Relaxed structures from a DFT study of a free-standing (100) film of 8 cation layers cut from β (C2/m) Ga2O3; indexed on a 12.2 × 3.0 × 5.8 Å cell, bare

They can include metastable forms, forms that only their symmetry keeps from distorting, and reference structures, such as a clean host or a free molecule. Many lattices were held, and may come from another functional. Learned potentials proposed many of the starting structures, and made any amorphous part.

A film (16 Ga and 24 O atoms), relaxed in r2SCAN+rVV10:
40
Lattice="3.0421 0 0 0 5.8131 0 0 0 35.9" pbc="T T F"
O 1.51 1.637 7.013
O 1.51 4.147 7.03
Ga 3.032 2.89 7.283
Ga 1.51 5.803 7.896
O 3.031 5.811 8.961
O 3.031 2.867 9.178
Ga 1.51 2.898 10.201
Ga 3.031 5.717 10.912
O 1.509 1.277 11.106
O 1.51 4.515 11.051
O 3.03 0.119 12.938
O 3.03 2.719 13.001
Ga 1.51 1.495 13.11
Ga 3.03 4.327 13.892
O 1.508 4.363 14.933
O 1.508 1.384 15.037
Ga 3.029 1.421 16.075
Ga 1.508 4.241 16.864
O 3.029 3.029 16.96
O 3.029 5.632 17.034
O 1.509 1.255 18.939
O 1.508 4.464 18.865
Ga 3.03 0.043 19.034
Ga 1.509 2.863 19.824
O 3.03 2.897 20.862
O 3.03 5.73 20.966
Ga 1.51 5.764 22.007
Ga 3.031 2.783 22.789
O 1.509 1.56 22.898
O 1.508 4.159 22.961
O 3.029 3 24.793
O 3.029 5.575 24.849
Ga 1.508 4.372 24.988
Ga 3.029 1.378 25.698
O 1.508 1.413 26.721
O 1.508 4.282 26.938
Ga 3.029 4.295 28.003
Ga 1.509 1.396 28.617
O 3.029 0.137 28.869
O 3.029 2.647 28.887
